Relaxed structures from a DFT study of these cases:
- Si vacancy in PtSi (Pnma)
- interstitial Pt in PtSi (Pnma)
- interstitial Si in PtSi (Pnma)
- Pt on Si's site in PtSi (Pnma)
- Si on Pt's site in PtSi (Pnma)
- Pt vacancy in PtSi (Pnma)

They can include metastable forms and reference structures, such as a clean host or a free molecule. Learned potentials proposed many of the starting structures, and made any amorphous part.

A periodic cell (Pt95Si97), relaxed in PBEsol:
192
Lattice="-11.1608 10.8233 0 11.1608 10.8233 0 0 -10.8233 -11.8373" pbc="T T T"
Si -0.986 -8.116 -11.342
Si -0.992 -4.509 -11.34
Si 4.588 -4.504 -11.333
Si -6.574 -0.906 -11.346
Si -0.992 -0.902 -11.34
Si 4.588 -0.907 -11.333
Si -6.574 2.707 -11.338
Si -0.986 2.705 -11.342
Si 4.586 2.705 -11.338
Si -0.978 6.307 -11.325
Si 4.586 6.318 -11.346
Si -0.978 9.928 -11.325
Pt -2.806 -6.314 -10.732
Pt 2.776 -6.316 -10.701
Pt -2.806 -2.706 -10.706
Pt 2.772 -2.706 -10.696
Pt -8.379 0.897 -10.701
Pt -2.806 0.903 -10.732
Pt 2.776 0.904 -10.701
Pt 8.355 0.935 -10.673
Pt -2.806 4.476 -10.673
Pt 2.782 4.515 -10.701
Pt -2.813 8.117 -10.676
Pt 2.776 8.117 -10.699
Pt -0.006 -6.313 -10.02
Pt -5.588 -2.706 -10.018
Pt -0.024 -2.706 -10.009
Pt 5.558 -2.706 -10.003
Pt -5.593 0.898 -10.021
Pt -0.006 0.902 -10.02
Pt 5.559 0.895 -10.011
Pt -5.602 4.517 -10.011
Pt -0.004 4.509 -10.015
Pt 5.568 4.514 -10.021
Pt -0.012 8.117 -10.022
Pt -0.004 11.726 -10.015
Si -3.786 -4.52 -9.402
Si 1.797 -4.509 -9.372
Si -3.786 -0.891 -9.402
Si 1.797 -0.903 -9.372
Si 7.382 -0.891 -9.367
Si -9.355 2.701 -9.378
Si -3.789 2.688 -9.373
Si 1.806 2.711 -9.378
Si 7.372 2.724 -9.373
Si -3.779 6.303 -9.367
Si 1.811 6.315 -9.368
Si 1.811 9.919 -9.368
Si -1.826 -2.706 -8.373
Si 3.772 -2.706 -8.367
Si -7.363 0.892 -8.375
Si 3.777 0.898 -8.375
Si -1.801 0.953 -8.419
Si -7.384 4.513 -8.375
Si -1.795 4.518 -8.378
Si 3.798 4.519 -8.375
Si 9.36 4.458 -8.419
Si -1.793 8.117 -8.372
Si 3.798 8.117 -8.374
Si -1.795 11.717 -8.378
Pt -0.002 -4.505 -7.749
Pt -5.558 -0.924 -7.725
Pt -0.002 -0.907 -7.749
Pt 5.594 -0.901 -7.736
Pt -5.569 2.701 -7.738
Pt 0.025 2.709 -7.742
Pt 5.591 2.711 -7.738
Pt -5.567 6.312 -7.736
Pt 0.02 6.317 -7.744
Pt 5.603 6.335 -7.725
Pt 0.02 9.918 -7.744
Pt 0.025 13.526 -7.742
Pt -2.791 -0.833 -7.121
Pt -8.353 2.7 -7.057
Pt -2.772 2.732 -7.054
Pt 2.808 2.712 -7.057
Pt 8.389 2.68 -7.054
Pt 8.369 6.245 -7.121
Pt 2.797 -0.899 -7.048
Pt -8.364 6.311 -7.048
Pt -2.774 6.319 -7.048
Pt 2.822 6.317 -7.05
Pt -2.774 9.916 -7.048
Pt 2.822 9.918 -7.05
Si 0.949 -2.706 -6.413
Si -4.592 0.902 -6.416
Si 0.994 0.902 -6.421
Si 6.568 0.903 -6.416
Si -10.167 4.509 -6.421
Si -4.593 4.509 -6.416
Si 0.999 4.518 -6.413
Si 6.569 4.51 -6.416
Si -4.598 8.117 -6.411
Si 1.001 8.117 -6.417
Si 6.737 8.117 -6.372
Si 0.999 11.717 -6.413
Si -1.001 -0.805 -5.465
Si 10.16 6.216 -5.465
Si -6.569 2.697 -5.416
Si -0.992 2.724 -5.422
Si 4.592 2.714 -5.416
Si -6.58 6.313 -5.414
Si -0.985 6.317 -5.42
Si 4.614 6.323 -5.419
Si -6.58 9.922 -5.414
Si -0.985 9.918 -5.42
Si 4.614 9.912 -5.419
Si -0.992 13.51 -5.422
Pt -2.797 0.903 -4.784
Pt 2.785 0.902 -4.785
Pt -8.376 4.509 -4.785
Pt -2.807 4.52 -4.779
Pt 2.787 4.514 -4.784
Pt 8.363 4.508 -4.784
Pt -8.458 8.117 -4.77
Pt -2.806 8.117 -4.781
Pt 2.78 8.117 -4.774
Pt -2.807 11.715 -4.779
Pt 2.787 11.721 -4.784
Si 8.394 8.117 -4.543
Pt -0.225 -2.706 -4.176
Pt 0 0.94 -4.093
Pt -5.594 4.499 -4.095
Pt -0.013 4.516 -4.091
Pt 5.574 4.513 -4.093
Pt -5.615 8.117 -4.098
Pt -0.008 8.117 -4.094
Pt 5.586 8.117 -4.131
Pt -5.594 11.736 -4.095
Pt -0.013 11.719 -4.091
Pt 5.574 11.722 -4.093
Pt 0 15.295 -4.093
Si 1.777 -0.895 -3.468
Si -3.779 2.705 -3.459
Si 1.81 2.715 -3.46
Si -9.384 6.307 -3.468
Si -3.785 6.32 -3.459
Si 1.804 6.312 -3.455
Si -3.785 9.915 -3.459
Si 1.804 9.923 -3.455
Si -3.779 13.53 -3.459
Si 1.81 13.52 -3.46
Si 7.417 6.295 -3.409
Si 7.417 9.94 -3.409
Si -1.799 0.911 -2.462
Si -1.802 4.512 -2.463
Si 3.785 4.512 -2.46
Si -7.403 8.117 -2.47
Si -1.799 8.117 -2.465
Si 3.79 8.117 -2.469
Si -7.385 11.72 -2.464
Si -1.802 11.723 -2.463
Si 3.785 11.723 -2.46
Si -1.799 15.324 -2.462
Si 3.776 15.338 -2.464
Si 9.354 8.117 -2.28
Pt -0.006 -0.903 -1.85
Pt 0.021 2.71 -1.819
Pt -5.572 6.313 -1.829
Pt 0.017 6.314 -1.821
Pt 5.603 6.328 -1.818
Pt -5.572 9.922 -1.829
Pt 0.017 9.921 -1.821
Pt 5.603 9.907 -1.818
Pt -5.569 13.541 -1.822
Pt 0.021 13.525 -1.819
Pt 5.592 13.517 -1.822
Pt -0.006 17.138 -1.85
Pt -2.773 2.711 -1.144
Pt 2.804 2.703 -1.139
Pt -2.776 6.316 -1.144
Pt 2.815 6.318 -1.135
Pt -8.368 9.922 -1.139
Pt -2.776 9.919 -1.144
Pt 2.815 9.917 -1.135
Pt 8.375 9.975 -1.063
Pt -2.773 13.524 -1.144
Pt 2.804 13.532 -1.139
Pt -2.785 17.084 -1.063
Pt 2.792 17.136 -1.139
Si 0.994 0.894 -0.502
Si -4.597 4.509 -0.513
Si 0.995 4.513 -0.5
Si -4.592 8.117 -0.507
Si 0.992 8.117 -0.497
Si 6.57 8.117 -0.477
Si -4.597 11.726 -0.513
Si 0.995 11.721 -0.5
Si 6.565 11.73 -0.484
Si -4.595 15.328 -0.484
Si 0.994 15.341 -0.502
Si 0.988 18.941 -0.513

A periodic cell (Pt97Si95), relaxed in PBEsol:
192
Lattice="-11.1608 10.8233 0 11.1608 10.8233 0 0 -10.8233 -11.8373" pbc="T T T"
Si 4.604 -4.502 -11.358
Si 4.604 -0.909 -11.358
Si -0.986 6.328 -11.387
Si -0.986 9.907 -11.387
Si -0.984 -8.134 -11.336
Si -0.987 -4.514 -11.343
Si -6.575 -0.902 -11.339
Si -0.987 -0.897 -11.343
Si -6.578 2.707 -11.341
Si -0.984 2.722 -11.336
Si 4.583 2.704 -11.341
Si 4.586 6.314 -11.339
Pt -2.801 -6.297 -10.718
Pt 2.775 -6.319 -10.704
Pt -2.804 -2.706 -10.722
Pt 2.781 -2.706 -10.704
Pt -8.388 0.904 -10.7
Pt -2.801 0.886 -10.718
Pt 2.775 0.908 -10.704
Pt 2.772 4.508 -10.7
Pt 2.736 8.117 -10.722
Pt 8.345 0.999 -10.607
Pt -2.815 4.412 -10.607
Pt -2.834 8.117 -10.62
Pt -0.01 -6.33 -10.026
Pt -5.609 -2.706 -10.024
Pt -0.012 -2.706 -10.029
Pt 5.557 -2.706 -10.017
Pt -5.598 0.908 -10.019
Pt -0.01 0.919 -10.026
Pt 5.553 0.891 -10.013
Pt -5.607 4.521 -10.013
Pt -0.019 4.543 -10.017
Pt 5.563 4.504 -10.019
Pt -0.036 8.117 -10.027
Pt -0.019 11.692 -10.017
Si -3.787 -4.506 -9.4
Si 1.804 -4.511 -9.386
Si -3.787 -0.905 -9.4
Si 1.804 -0.901 -9.386
Si 7.387 -0.871 -9.36
Si -9.368 2.703 -9.374
Si 1.792 2.709 -9.374
Si -3.774 6.283 -9.36
Si 1.782 6.319 -9.386
Si 1.782 9.915 -9.386
Si -3.785 2.644 -9.338
Si 7.375 2.767 -9.338
Si -1.793 -2.706 -8.397
Si 3.788 -2.706 -8.382
Si -7.388 0.904 -8.381
Si -1.788 0.916 -8.397
Si 3.776 0.906 -8.378
Si -7.385 4.506 -8.378
Si 3.773 4.507 -8.381
Si 9.372 4.495 -8.397
Si -1.803 8.117 -8.355
Si 3.76 8.117 -8.401
Si -1.799 4.483 -8.349
Si -1.799 11.751 -8.349
Pt 0.024 -4.508 -7.758
Pt -5.581 -0.893 -7.763
Pt 0.024 -0.904 -7.758
Pt 5.58 6.305 -7.763
Pt 5.598 -0.901 -7.739
Pt -5.573 2.701 -7.734
Pt 0.008 2.717 -7.74
Pt 5.588 2.71 -7.734
Pt -5.562 6.313 -7.739
Pt 0.007 6.323 -7.736
Pt 0.007 9.912 -7.736
Pt 0.008 13.518 -7.74
Pt -2.772 -0.866 -7.133
Pt 2.808 -0.905 -7.064
Pt -8.361 2.707 -7.054
Pt 2.8 2.704 -7.054
Pt -8.352 6.317 -7.064
Pt 2.8 6.315 -7.059
Pt 8.389 6.278 -7.133
Pt 2.8 9.92 -7.059
Pt -2.784 2.664 -7.016
Pt 8.377 2.748 -7.016
Pt -2.774 6.294 -7.028
Pt -2.774 9.94 -7.028
Si 6.495 8.117 -6.465
Si 1.027 -2.706 -6.443
Si -4.588 0.881 -6.397
Si 0.973 0.894 -6.413
Si 6.574 0.911 -6.411
Si -10.187 4.517 -6.413
Si -4.587 4.501 -6.411
Si 0.984 4.513 -6.417
Si 6.573 4.531 -6.397
Si -4.576 8.117 -6.424
Si 0.994 8.117 -6.415
Si 0.984 11.722 -6.417
Si -1.015 -0.95 -5.415
Si -6.576 2.705 -5.415
Si -1.001 2.683 -5.402
Si 4.584 2.707 -5.415
Si -6.563 6.304 -5.422
Si -0.99 6.31 -5.409
Si 4.595 6.308 -5.419
Si 10.146 6.361 -5.415
Si -6.563 9.931 -5.422
Si -0.99 9.925 -5.409
Si 4.595 9.927 -5.419
Si -1.001 13.552 -5.402
Pt 8.328 8.117 -5.043
Pt 2.771 0.9 -4.791
Pt -8.39 4.512 -4.791
Pt -2.808 4.465 -4.767
Pt 2.767 4.509 -4.784
Pt -8.305 8.117 -4.795
Pt -2.802 8.117 -4.774
Pt 2.784 8.117 -4.783
Pt 2.767 11.725 -4.784
Pt -2.808 11.77 -4.767
Pt -2.822 0.786 -4.733
Pt 8.338 4.625 -4.733
Pt 0.13 -2.706 -4.205
Pt -0.028 0.897 -4.101
Pt -5.594 4.507 -4.093
Pt -0.02 4.505 -4.097
Pt 5.561 4.489 -4.109
Pt -5.573 8.117 -4.099
Pt -0.009 8.117 -4.095
Pt 5.582 8.117 -4.12
Pt -5.594 11.728 -4.093
Pt -0.02 11.73 -4.097
Pt 5.561 11.746 -4.109
Pt -0.028 15.338 -4.101
Si 1.806 -0.909 -3.471
Si -3.768 2.644 -3.456
Si 1.792 2.701 -3.462
Si -9.355 6.321 -3.471
Si -3.776 6.298 -3.465
Si 1.803 6.315 -3.461
Si -3.776 9.937 -3.465
Si 1.803 9.92 -3.461
Si 1.792 13.534 -3.462
Si -3.768 13.591 -3.456
Si 7.562 6.528 -3.321
Si 7.562 9.707 -3.321
Si -1.803 4.491 -2.459
Si 3.79 4.511 -2.466
Si -7.365 8.117 -2.464
Si -1.796 8.117 -2.462
Si 3.807 8.117 -2.473
Pt 9.245 8.117 -2.49
Si -7.381 11.729 -2.469
Si -1.803 11.744 -2.459
Si 3.79 11.724 -2.466
Si 3.78 15.329 -2.469
Si -1.798 0.806 -2.42
Si -1.798 15.429 -2.42
Pt 5.583 6.319 -1.856
Pt 5.583 9.916 -1.856
Pt 0.063 -0.842 -1.812
Pt 0.007 2.715 -1.821
Pt -5.556 6.31 -1.825
Pt 0.022 6.314 -1.825
Pt -5.556 9.925 -1.825
Pt 0.022 9.921 -1.825
Pt -5.56 13.537 -1.826
Pt 0.007 13.52 -1.821
Pt 5.6 13.521 -1.826
Pt 0.063 17.077 -1.812
Pt -2.768 6.307 -1.15
Pt -2.768 9.928 -1.15
Pt -2.77 2.687 -1.138
Pt 2.799 2.707 -1.142
Pt 2.813 6.316 -1.142
Pt -8.328 9.921 -1.148
Pt 2.813 9.918 -1.142
Pt -2.77 13.548 -1.138
Pt 2.799 13.528 -1.142
Pt 2.833 17.137 -1.148
Pt 8.249 10.059 -0.91
Pt -2.912 16.999 -0.91
Si 0.939 18.941 -0.553
Si 0.998 0.914 -0.496
Si -4.587 4.5 -0.506
Si 0.996 4.51 -0.505
Si -4.589 8.117 -0.507
Si 1.001 8.117 -0.505
Si 6.611 8.117 -0.515
Si -4.587 11.735 -0.506
Si 0.996 11.725 -0.505
Si 6.549 11.739 -0.471
Si -4.612 15.32 -0.471
Si 0.998 15.321 -0.496
